Crystal record: Na5PF2 (P4/mmm)

Na5PF2 was built from Na5PH2 (P4/mmm; itself a randomly generated crystal) by replacing H by F.

VASP relaxed the cell in r2SCAN+D3(BJ), with PBE PAW potentials (F, Na_pv, P), a 520 eV cutoff, Gaussian smearing of 0.1 eV. That geometry also served for r2SCAN+rVV10 (VASP). A copy was also relaxed with PBE+D3(BJ) (GPAW).

Computing times, on virtual CPUs of a shared server
Method | k-points | One run
r2SCAN+D3(BJ) (VASP) | 8×8×5 | not given
PBE+D3(BJ) (GPAW) | 8×8×5 | 4.4 min on 2 CPUs
r2SCAN+rVV10 (VASP) | 8×8×5 | not given
One run is the wall time to compute the 8-atom cell from scratch, at fixed geometry with those k-points, plus any analysis of its bands, orbitals and charges, which differs between methods.

A machine-learned potential finds that this structure, once disturbed, distorts and gains at least 94 meV per atom. The density of states is a broadened average over interpolated bands, and can be 20% or more from the value at the Fermi level itself. The formation energy's elemental references include orthorhombic P.

Property | Method and value
Band gap (eV) | r2SCAN+D3(BJ) gives 0.08, PBE+D3(BJ) gives 0.00, r2SCAN+rVV10 gives 0.00
Formation energy (eV/atom) | r2SCAN+D3(BJ) gives −1.600, PBE+D3(BJ) gives −1.435
Volume per atom (Å³) | r2SCAN+D3(BJ) gives 19.78, PBE+D3(BJ) gives 19.99
Density of states at E_F (states/eV per atom) | PBE+D3(BJ) gives 0.06, r2SCAN+rVV10 gives 0.06

The crystal is tetragonal (P4/mmm). Its primitive cell in extended XYZ format, in Å:
8
Lattice="4.5236 0 0 0 4.5236 0 0 0 7.7332" pbc="T T T"
F 2.262 2.262 1.62
F 2.262 2.262 6.113
Na 2.262 0 2.034
Na 0 2.262 2.034
Na 2.262 0 5.699
Na 0 2.262 5.699
Na 2.262 2.262 3.867
P 0 0 3.867